Relaxed surfaces of LaPdSbO (P4/nmm)

Miller indices refer to the conventional cell with roughly a = 4.3 Å, c = 9.2 Å. A slab's termination, or an adsorbate's site, needn't be the most stable one. Unless it was free, the lattice is the bulk crystal's, which may come from another functional.

A (102) slab (6 La, 6 O, 6 Pd and 6 Sb atoms), relaxed in RPBE with the first 8 atoms held:
24
Lattice="4.3945 0 0 0 12.5216 0 0 0 23.4652" pbc="T T F"
O 3.296 5.581 10.95
Pd 3.296 11.842 10.95
Sb 3.296 9.23 11.46
La 3.296 3.254 11.742
La 1.099 6.366 11.724
Sb 1.099 0.391 12.005
O 1.099 4.039 12.515
Pd 1.099 10.3 12.515
Pd 3.296 2.364 8.132
O 3.296 8.524 8.06
Sb 3.296 12.27 8.345
Sb 1.099 3.608 8.601
La 3.296 6.297 8.705
La 1.099 9.336 8.738
Pd 1.099 0.929 9.324
O 1.099 7.09 9.388
O 3.296 2.531 14.077
Pd 3.296 8.691 14.141
La 3.296 0.285 14.727
La 1.099 3.324 14.76
Sb 3.296 6.012 14.865
Sb 1.099 9.872 15.121
Pd 1.099 7.256 15.333
O 1.099 1.096 15.405

A (102) slab (6 La, 6 O, 6 Pd and 6 Sb atoms), relaxed in RPBE with the first 13 atoms held:
24
Lattice="4.3945 0 0 0 12.5216 0 0 0 23.4652" pbc="T T F"
O 3.296 8.524 6.81
Pd 3.296 2.364 6.882
Sb 3.296 12.27 7.095
Sb 1.099 3.608 7.351
La 3.296 6.297 7.455
La 1.099 9.336 7.488
Pd 1.099 0.929 8.074
O 1.099 7.09 8.138
O 3.296 5.581 9.7
Pd 3.296 11.842 9.7
Sb 3.296 9.23 10.21
La 3.296 3.254 10.492
La 1.099 6.366 10.474
Sb 1.099 0.337 10.71
O 1.099 4.017 11.236
Pd 1.099 10.219 11.351
O 3.296 2.51 12.807
Pd 3.296 8.712 12.91
La 3.296 0.265 13.456
La 1.099 3.307 13.498
Sb 3.296 5.98 13.605
Pd 1.099 7.237 14.015
Sb 1.099 9.855 13.956
O 1.099 1.078 14.13

A (102) slab with CO added as an adsorbate (1 C, 12 La, 13 O, 12 Pd and 12 Sb atoms), relaxed in RPBE with the first 26 atoms held:
50
Lattice="8.7891 0 0 0 12.5216 0 0 0 23.4652" pbc="T T F"
O 3.296 8.524 6.81
O 7.69 8.524 6.81
Pd 3.296 2.364 6.882
Pd 7.69 2.364 6.882
Sb 3.296 12.27 7.095
Sb 7.69 12.27 7.095
Sb 1.099 3.608 7.351
Sb 5.493 3.608 7.351
La 3.296 6.297 7.455
La 7.69 6.297 7.455
La 1.099 9.336 7.488
La 5.493 9.336 7.488
Pd 1.099 0.929 8.074
Pd 5.493 0.929 8.074
O 1.099 7.09 8.138
O 5.493 7.09 8.138
O 3.296 5.581 9.7
O 7.69 5.581 9.7
Pd 3.296 11.842 9.7
Pd 7.69 11.842 9.7
Sb 3.296 9.23 10.21
Sb 7.69 9.23 10.21
La 3.296 3.254 10.492
La 7.69 3.254 10.492
La 1.099 6.366 10.474
La 5.493 6.366 10.474
Sb 1.099 0.293 10.724
Sb 5.493 0.293 10.725
O 1.099 4.022 11.204
O 5.493 4.016 11.224
Pd 1.099 10.185 11.413
Pd 5.493 10.185 11.414
O 3.301 2.534 12.795
O 7.686 2.534 12.795
Pd 3.298 8.857 12.902
Pd 7.688 8.857 12.902
La 3.294 0.299 13.471
La 7.692 0.299 13.471
La 5.493 3.347 13.509
La 1.099 3.352 13.539
Pd 1.099 7.266 13.579
Pd 5.493 7.269 13.604
Sb 3.295 5.977 13.845
Sb 7.691 5.977 13.845
O 1.099 1.082 14.114
O 5.493 1.109 14.134
Sb 1.099 9.874 14.053
Sb 5.493 9.882 14.057
C 1.099 4.317 16.285
O 1.099 4.727 17.356

A (102) slab with CO added as an adsorbate (1 C, 12 La, 13 O, 12 Pd and 12 Sb atoms), relaxed in RPBE with the first 26 atoms held:
50
Lattice="8.7891 0 0 0 12.5216 0 0 0 23.4652" pbc="T T F"
O 3.296 8.524 6.81
O 7.69 8.524 6.81
Pd 3.296 2.364 6.882
Pd 7.69 2.364 6.882
Sb 3.296 12.27 7.095
Sb 7.69 12.27 7.095
Sb 1.099 3.608 7.351
Sb 5.493 3.608 7.351
La 3.296 6.297 7.455
La 7.69 6.297 7.455
La 1.099 9.336 7.488
La 5.493 9.336 7.488
Pd 1.099 0.929 8.074
Pd 5.493 0.929 8.074
O 1.099 7.09 8.138
O 5.493 7.09 8.138
O 3.296 5.581 9.7
O 7.69 5.581 9.7
Pd 3.296 11.842 9.7
Pd 7.69 11.842 9.7
Sb 3.296 9.23 10.21
Sb 7.69 9.23 10.21
La 3.296 3.254 10.492
La 7.69 3.254 10.492
La 1.099 6.366 10.474
La 5.493 6.366 10.474
Sb 1.099 0.299 10.733
Sb 5.493 0.31 10.736
O 1.099 3.994 11.219
O 5.493 4.03 11.256
Pd 1.098 10.175 11.375
Pd 5.493 10.204 11.394
O 3.311 2.553 12.82
O 7.674 2.553 12.82
Pd 3.238 8.726 12.916
Pd 7.747 8.725 12.918
La 3.303 0.298 13.464
La 7.683 0.298 13.464
La 1.098 3.346 13.503
La 5.493 3.357 13.507
Sb 3.115 6.097 13.596
Sb 7.868 6.095 13.594
Pd 5.492 7.129 13.712
Sb 5.492 9.751 13.994
Sb 1.099 9.877 14.015
O 1.098 1.117 14.123
O 5.493 1.106 14.143
Pd 1.093 7.364 14.91
C 1.122 7.616 16.844
O 1.145 7.596 18.002

A (102) slab (12 La, 12 O, 12 Pd and 12 Sb atoms), relaxed in RPBE with the first 26 atoms held:
48
Lattice="8.7891 0 0 0 12.5216 0 0 0 23.4652" pbc="T T F"
O 3.296 8.524 6.81
O 7.69 8.524 6.81
Pd 3.296 2.364 6.882
Pd 7.69 2.364 6.882
Sb 3.296 12.27 7.095
Sb 7.69 12.27 7.095
Sb 1.099 3.608 7.351
Sb 5.493 3.608 7.351
La 3.296 6.297 7.455
La 7.69 6.297 7.455
La 1.099 9.336 7.488
La 5.493 9.336 7.488
Pd 1.099 0.929 8.074
Pd 5.493 0.929 8.074
O 1.099 7.09 8.138
O 5.493 7.09 8.138
O 3.296 5.581 9.7
O 7.69 5.581 9.7
Pd 3.296 11.842 9.7
Pd 7.69 11.842 9.7
Sb 3.296 9.23 10.21
Sb 7.69 9.23 10.21
La 3.296 3.254 10.492
La 7.69 3.254 10.492
La 1.099 6.366 10.474
La 5.493 6.366 10.474
Sb 1.099 0.294 10.732
Sb 5.493 0.293 10.731
O 1.099 4.006 11.227
O 5.493 4.006 11.226
Pd 1.099 10.177 11.389
Pd 5.493 10.177 11.388
O 3.295 2.511 12.799
O 7.691 2.511 12.799
Pd 3.297 8.759 12.923
Pd 7.689 8.759 12.923
La 3.295 0.274 13.465
La 7.691 0.274 13.465
La 1.099 3.317 13.502
La 5.493 3.316 13.503
Sb 3.298 5.969 13.617
Sb 7.688 5.969 13.617
Pd 1.099 7.25 13.901
Pd 5.493 7.253 13.921
Sb 1.099 9.872 14.006
Sb 5.493 9.875 14.006
O 1.099 1.094 14.141
O 5.493 1.095 14.139
